Relaxed surfaces of RbN6Hf2Sc3 (P-3m1)

Miller indices refer to the conventional cell with roughly a = 3.2 Å, c = 17.1 Å. A slab's termination, or an adsorbate's site, needn't be the most stable one. Unless it was free, the lattice is the bulk crystal's, which may come from another functional.

A (0001) slab (4 Hf, 12 N, 2 Rb and 6 Sc atoms), relaxed in r2SCAN:
24
Lattice="3.2286 0 0 0 5.5921 0 0 0 33.0211" pbc="T T F"
Rb 0 0.071 8.193
N 1.614 4.685 10.241
N 0 1.838 10.286
Hf 0 3.713 11.176
Hf 1.614 0.943 11.256
N 1.614 2.801 12.647
N 0 5.588 12.671
Sc 0 1.868 13.933
Sc 1.614 4.657 13.916
N 1.614 0.936 15.222
N 0 3.724 15.225
Sc 1.614 2.798 16.513
Sc 0 5.591 16.508
N 0 1.86 17.799
N 1.614 4.664 17.796
Sc 1.614 0.928 19.088
Sc 0 3.732 19.105
N 1.614 2.801 20.35
N 0 5.587 20.374
Hf 0 1.853 21.765
Hf 1.614 4.676 21.845
N 1.614 0.958 22.736
N 0 3.703 22.78
Rb 1.614 2.725 24.828

A (01-13) slab (20 Hf, 60 N, 10 Rb and 30 Sc atoms), relaxed in r2SCAN:
120
Lattice="6.4572 0 0 -1.6143 19.0655 0 0 0 28.4545" pbc="T T F"
Rb 1.618 0.152 7.083
Sc -0.001 8.084 8.121
N 1.479 9.376 8.393
N 4.979 9.377 8.387
Sc 3.228 10.675 8.59
Rb 3.237 17.609 8.577
Sc 0 10.908 8.676
N 0.02 1.498 8.84
N 3.207 1.513 8.828
N 1.627 12.37 8.841
N 4.831 12.367 8.854
Hf 3.229 13.878 9.14
Hf 0 13.976 9.134
N 1.634 15.255 9.294
N 4.823 15.252 9.288
Hf 4.845 2.586 9.401
Hf 1.611 2.637 9.454
N 3.225 4.348 9.804
N 0.002 4.351 9.795
Sc 1.648 5.747 10.143
Sc 4.809 5.735 10.136
N 0 7.376 10.117
N 3.228 7.32 10.447
Sc 1.661 8.841 10.499
Sc 4.795 8.839 10.501
N 3.229 10.449 10.749
N -0.002 10.528 10.832
Sc 1.614 11.985 11.058
Sc 4.843 11.984 11.053
N 0.002 13.642 11.198
N 3.227 13.613 11.209
Rb -1.59 19.007 11.33
Rb 1.584 19 11.316
Hf 1.613 15.385 11.398
Hf 4.846 15.384 11.406
N 1.614 2.446 11.524
N 4.842 2.436 11.498
N 0.003 16.603 11.835
N 3.227 16.623 11.804
Hf -0.007 3.713 11.979
Hf 3.236 3.689 11.983
N 1.596 5.438 12.255
N 4.859 5.428 12.254
Sc 3.23 6.981 12.538
Sc -0.002 6.981 12.571
N 1.597 8.557 12.794
N 4.861 8.555 12.782
Sc 0.003 10.112 12.992
Sc 3.224 10.118 13.02
N 1.627 11.716 13.219
N 4.832 11.725 13.241
Sc -0.003 13.324 13.465
Sc 3.231 13.318 13.465
N 1.617 14.861 13.712
N 4.841 14.862 13.672
Hf 0 16.597 13.932
Hf 3.229 16.602 13.92
N -0.002 3.675 14.102
N 3.231 3.68 14.097
Rb 1.614 1.23 14.227
Rb 4.843 1.23 14.227
N 4.841 17.846 14.357
N 1.617 17.851 14.352
Hf 1.614 4.928 14.523
Hf 4.843 4.924 14.535
N -0.002 6.664 14.743
N 3.231 6.663 14.783
Sc 1.617 8.202 14.989
Sc 4.841 8.208 14.989
N -0.012 9.81 15.235
N 3.239 9.801 15.214
Sc 4.848 11.408 15.434
Sc 1.611 11.414 15.463
N 0.017 12.968 15.661
N 3.21 12.971 15.673
Sc 1.617 14.545 15.884
Sc 4.841 14.544 15.917
N 0.018 16.088 16.2
N 3.213 16.097 16.201
Hf 1.622 17.813 16.476
Hf 4.836 17.837 16.472
N 1.612 4.922 16.619
N 4.845 4.903 16.65
N 1.614 0.014 16.93
N 4.844 0.024 16.956
Hf 3.226 6.141 17.048
Rb 0.03 2.526 17.139
Rb 3.204 2.519 17.125
Hf 0.001 6.141 17.056
N 4.845 7.913 17.246
N 1.612 7.883 17.257
Sc 0 9.54 17.396
Sc 3.229 9.542 17.401
N 1.616 10.998 17.623
N 4.842 11.077 17.706
Sc -0.047 12.685 17.956
Sc 3.276 12.687 17.953
N 4.844 14.206 18.008
N 1.615 14.15 18.338
Sc -0.033 15.779 18.312
Sc 3.262 15.791 18.319
N 1.613 17.175 18.659
N 4.846 17.178 18.651
Hf 0.004 18.888 19.001
Hf 3.226 18.94 19.053
N -0.02 6.271 19.16
N 3.248 6.274 19.167
Hf 1.614 7.55 19.32
Hf 4.842 7.648 19.314
N 0.021 0.947 19.626
N 3.209 0.962 19.614
N -0.012 9.156 19.614
N 3.241 9.159 19.6
Sc 1.614 10.617 19.778
Rb 4.835 3.917 19.878
Sc 4.843 10.851 19.865
N 3.092 12.149 20.068
N 0.136 12.15 20.061
Sc 1.615 13.442 20.334
Rb 1.61 2.308 21.371

A (01-12) slab (8 Hf, 24 N, 4 Rb and 12 Sc atoms), relaxed in r2SCAN with the first 22 atoms held:
48
Lattice="3.2286 0 0 0 18.0112 0 0 0 28.8438" pbc="T T F"
Sc 1.614 7.708 12.123
Hf 0 16.059 12.337
N 0 9.226 12.608
N 1.614 17.275 12.92
Rb 0 1.736 13.093
Sc 1.614 10.742 13.093
N 1.614 4.209 13.266
N 0 12.258 13.578
Hf 0 5.425 13.849
Sc 1.614 13.776 14.063
N 1.614 7.072 14.292
N 0 15.28 14.552
Sc 0 8.576 14.781
Hf 1.614 16.927 14.995
N 1.614 10.094 15.265
N 0 0.132 15.578
Rb 1.614 2.604 15.751
Sc 0 11.61 15.751
N 0 5.077 15.924
N 1.614 13.126 16.236
Hf 1.614 6.293 16.507
Sc 0 14.644 16.721
N 1.614 2.985 7.793
Hf 0 3.957 8.43
N 1.614 5.615 9.142
Rb 1.614 1 9.448
Sc 0 6.919 9.609
N 1.614 8.514 10.113
N 0 3.371 10.485
Sc 0 9.892 10.546
Hf 1.614 4.543 11.133
N 1.614 11.491 11.051
Sc 0 12.892 11.494
N 0 6.236 11.692
N 1.614 14.521 11.919
N 0 7.831 16.925
N 1.614 16.115 17.151
Sc 1.614 9.46 17.35
Hf 0 17.809 17.711
N 0 10.861 17.793
Sc 1.614 12.46 18.297
N 1.614 0.969 18.359
N 0 13.838 18.731
Sc 1.614 15.433 19.234
Rb 0 3.34 19.396
N 0 16.736 19.702
Hf 1.614 0.383 20.414
N 0 1.356 21.05
